Relaxed structures from a DFT study of atomic I adsorbed on Si-terminated C49-TiSi2(021) (axes a < c < b)

They can include metastable forms and reference structures, such as a clean host or a free molecule. Learned potentials proposed many of the starting structures, and made any amorphous part.

A slab (ISi60Ti30), relaxed in rev-vdW-DF2 with the first 50 atoms held:
91
Lattice="11.7086 0 0 -1.6479 11.592 0 0 0 22.5" pbc="T T F"
Si 1.822 2.099 6
Si 10.859 4.418 6
Si 8.188 6.736 6
Si 5.517 9.055 6
Si 2.845 11.373 6
Si 8.806 2.053 6.371
Si 6.135 4.371 6.371
Si 3.464 6.689 6.371
Si 0.793 9.008 6.371
Si 9.83 11.326 6.371
Ti 7.108 0.096 7.026
Ti 4.437 2.414 7.026
Ti 1.766 4.732 7.026
Ti -0.906 7.051 7.026
Ti 8.132 9.369 7.026
Ti 11.299 2.226 7.299
Ti 8.627 4.544 7.299
Ti 5.956 6.863 7.299
Ti 3.285 9.181 7.299
Ti 0.614 11.499 7.299
Si 9.6 0.269 7.954
Si 6.929 2.587 7.954
Si 4.258 4.906 7.954
Si 1.586 7.224 7.954
Si -1.085 9.543 7.954
Si 4.876 0.222 8.325
Si 2.205 2.541 8.325
Si -0.466 4.859 8.325
Si 8.571 7.177 8.325
Si 5.9 9.496 8.325
Si 0.732 0.844 9.162
Si 9.77 3.162 9.162
Si 7.098 5.481 9.162
Si 4.427 7.799 9.162
Si 1.756 10.117 9.162
Si 7.717 0.797 9.533
Si 5.045 3.115 9.533
Si 2.374 5.434 9.533
Si -0.297 7.752 9.533
Si 8.74 10.07 9.533
Ti 3.347 1.158 10.188
Ti 0.676 3.477 10.188
Ti 9.713 5.795 10.188
Ti 7.042 8.114 10.188
Ti 4.371 10.432 10.188
Ti 10.209 0.97 10.46
Ti 7.538 3.289 10.46
Ti 4.866 5.607 10.46
Ti 2.195 7.926 10.46
Ti -0.476 10.244 10.46
Si 5.84 1.343 11.129
Si 3.169 3.653 11.134
Si 0.499 5.97 11.134
Si 9.545 8.29 11.129
Si 6.873 10.617 11.147
Si 1.141 1.32 11.509
Si 10.184 3.633 11.509
Si 7.513 5.947 11.504
Si 4.805 8.234 11.489
Si 2.159 10.594 11.504
Si 8.712 1.938 12.327
Si 6.038 4.247 12.317
Si 3.349 6.557 12.327
Si 0.684 8.894 12.317
Si 9.73 11.217 12.327
Si 3.916 1.82 12.807
Si 1.249 4.137 12.806
Si 10.288 6.452 12.807
Si 7.654 8.767 12.818
Si 4.931 11.13 12.818
Ti 11.246 2.165 13.339
Ti 8.576 4.485 13.321
Ti 5.911 6.764 13.318
Ti 3.194 9.123 13.318
Ti 0.562 11.441 13.321
Ti 6.455 2.048 13.611
Ti 3.784 4.356 13.613
Ti 1.109 6.678 13.613
Ti 10.156 8.997 13.611
Ti 7.484 11.322 13.662
Si 5.663 9.223 14.165
Si 4.761 0.134 14.374
Si 2.114 2.443 14.367
Si -0.55 4.755 14.367
Si 8.5 7.051 14.374
Si 8.884 2.182 14.636
Si 6.215 4.459 14.635
Si 3.539 6.776 14.644
Si 0.868 9.098 14.635
Si 9.947 11.421 14.636
I 6.598 10.3 16.274

A slab (ISi60Ti30), relaxed in rev-vdW-DF2 with the first 50 atoms held:
91
Lattice="11.7086 0 0 -1.6479 11.592 0 0 0 22.5" pbc="T T F"
Si 1.822 2.099 6
Si 10.859 4.418 6
Si 8.188 6.736 6
Si 5.517 9.055 6
Si 2.845 11.373 6
Si 8.806 2.053 6.371
Si 6.135 4.371 6.371
Si 3.464 6.689 6.371
Si 0.793 9.008 6.371
Si 9.83 11.326 6.371
Ti 7.108 0.096 7.026
Ti 4.437 2.414 7.026
Ti 1.766 4.732 7.026
Ti -0.906 7.051 7.026
Ti 8.132 9.369 7.026
Ti 11.299 2.226 7.299
Ti 8.627 4.544 7.299
Ti 5.956 6.863 7.299
Ti 3.285 9.181 7.299
Ti 0.614 11.499 7.299
Si 9.6 0.269 7.954
Si 6.929 2.587 7.954
Si 4.258 4.906 7.954
Si 1.586 7.224 7.954
Si -1.085 9.543 7.954
Si 4.876 0.222 8.325
Si 2.205 2.541 8.325
Si -0.466 4.859 8.325
Si 8.571 7.177 8.325
Si 5.9 9.496 8.325
Si 0.732 0.844 9.162
Si 9.77 3.162 9.162
Si 7.098 5.481 9.162
Si 4.427 7.799 9.162
Si 1.756 10.117 9.162
Si 7.717 0.797 9.533
Si 5.045 3.115 9.533
Si 2.374 5.434 9.533
Si -0.297 7.752 9.533
Si 8.74 10.07 9.533
Ti 3.347 1.158 10.188
Ti 0.676 3.477 10.188
Ti 9.713 5.795 10.188
Ti 7.042 8.114 10.188
Ti 4.371 10.432 10.188
Ti 10.209 0.97 10.46
Ti 7.538 3.289 10.46
Ti 4.866 5.607 10.46
Ti 2.195 7.926 10.46
Ti -0.476 10.244 10.46
Si 5.844 1.335 11.135
Si 3.172 3.666 11.139
Si 0.512 5.975 11.139
Si 9.537 8.293 11.135
Si 6.868 10.612 11.14
Si 1.148 1.318 11.512
Si 10.181 3.64 11.512
Si 7.526 5.937 11.484
Si 4.818 8.25 11.497
Si 2.148 10.604 11.484
Si 8.707 1.945 12.324
Si 6.024 4.26 12.319
Si 0.698 8.882 12.319
Si 9.737 11.213 12.324
Si 3.426 6.646 12.556
Si 3.925 1.828 12.785
Si 1.244 4.132 12.772
Si 10.294 6.462 12.785
Si 7.641 8.791 12.802
Si 4.957 11.121 12.802
Ti 11.239 2.157 13.326
Ti 8.565 4.491 13.325
Ti 6.03 6.791 13.308
Ti 3.204 9.244 13.308
Ti 0.57 11.43 13.325
Ti 6.456 2.067 13.616
Ti 3.754 4.331 13.633
Ti 1.088 6.644 13.633
Ti 10.175 9.002 13.616
Ti 7.491 11.329 13.614
Si 4.788 0.167 14.341
Si 2.089 2.368 14.296
Si -0.621 4.72 14.296
Si 8.529 7.082 14.341
Si 5.84 9.428 14.41
Si 8.874 2.152 14.64
Si 6.179 4.496 14.63
Si 0.91 9.069 14.63
Si 9.919 11.407 14.64
Si 4.229 7.571 14.898
I 2.521 5.602 15.916

A slab (ISi60Ti30), relaxed in rev-vdW-DF2 with the first 50 atoms held:
91
Lattice="11.7086 0 0 -1.6479 11.592 0 0 0 22.5" pbc="T T F"
Si 1.822 2.099 6
Si 10.859 4.418 6
Si 8.188 6.736 6
Si 5.517 9.055 6
Si 2.845 11.373 6
Si 8.806 2.053 6.371
Si 6.135 4.371 6.371
Si 3.464 6.689 6.371
Si 0.793 9.008 6.371
Si 9.83 11.326 6.371
Ti 7.108 0.096 7.026
Ti 4.437 2.414 7.026
Ti 1.766 4.732 7.026
Ti -0.906 7.051 7.026
Ti 8.132 9.369 7.026
Ti 11.299 2.226 7.299
Ti 8.627 4.544 7.299
Ti 5.956 6.863 7.299
Ti 3.285 9.181 7.299
Ti 0.614 11.499 7.299
Si 9.6 0.269 7.954
Si 6.929 2.587 7.954
Si 4.258 4.906 7.954
Si 1.586 7.224 7.954
Si -1.085 9.543 7.954
Si 4.876 0.222 8.325
Si 2.205 2.541 8.325
Si -0.466 4.859 8.325
Si 8.571 7.177 8.325
Si 5.9 9.496 8.325
Si 0.732 0.844 9.162
Si 9.77 3.162 9.162
Si 7.098 5.481 9.162
Si 4.427 7.799 9.162
Si 1.756 10.117 9.162
Si 7.717 0.797 9.533
Si 5.045 3.115 9.533
Si 2.374 5.434 9.533
Si -0.297 7.752 9.533
Si 8.74 10.07 9.533
Ti 3.347 1.158 10.188
Ti 0.676 3.477 10.188
Ti 9.713 5.795 10.188
Ti 7.042 8.114 10.188
Ti 4.371 10.432 10.188
Ti 10.209 0.97 10.46
Ti 7.538 3.289 10.46
Ti 4.866 5.607 10.46
Ti 2.195 7.926 10.46
Ti -0.476 10.244 10.46
Si 5.85 1.321 11.148
Si 3.163 3.666 11.125
Si 0.502 5.974 11.139
Si 9.551 8.284 11.126
Si 6.851 10.614 11.148
Si 1.152 1.325 11.514
Si 10.184 3.64 11.515
Si 7.516 5.963 11.514
Si 4.831 8.287 11.522
Si 2.182 10.586 11.522
Si 8.714 1.946 12.323
Si 6.048 4.271 12.328
Si 3.376 6.588 12.326
Si 0.705 8.907 12.326
Si 9.743 11.226 12.328
Si 3.927 1.885 12.735
Si 7.679 8.79 12.735
Si 1.255 4.144 12.82
Si 10.292 6.463 12.82
Si 4.942 11.09 12.871
Ti 11.255 2.175 13.336
Ti 8.583 4.494 13.336
Ti 5.925 6.832 13.343
Ti 0.588 11.464 13.343
Ti 3.238 9.127 13.409
Ti 6.461 2.062 13.62
Ti 3.797 4.375 13.608
Ti 1.122 6.689 13.612
Ti 10.163 9.012 13.608
Ti 7.498 11.324 13.62
Si 4.701 0.223 14.354
Si 2.156 2.429 14.352
Si -0.551 4.762 14.365
Si 8.468 7.114 14.352
Si 5.925 9.322 14.354
Si 8.889 2.148 14.635
Si 6.223 4.474 14.643
Si 3.547 6.758 14.649
Si 0.849 9.099 14.649
Si 9.919 11.428 14.643
I 3.74 9.705 16.307
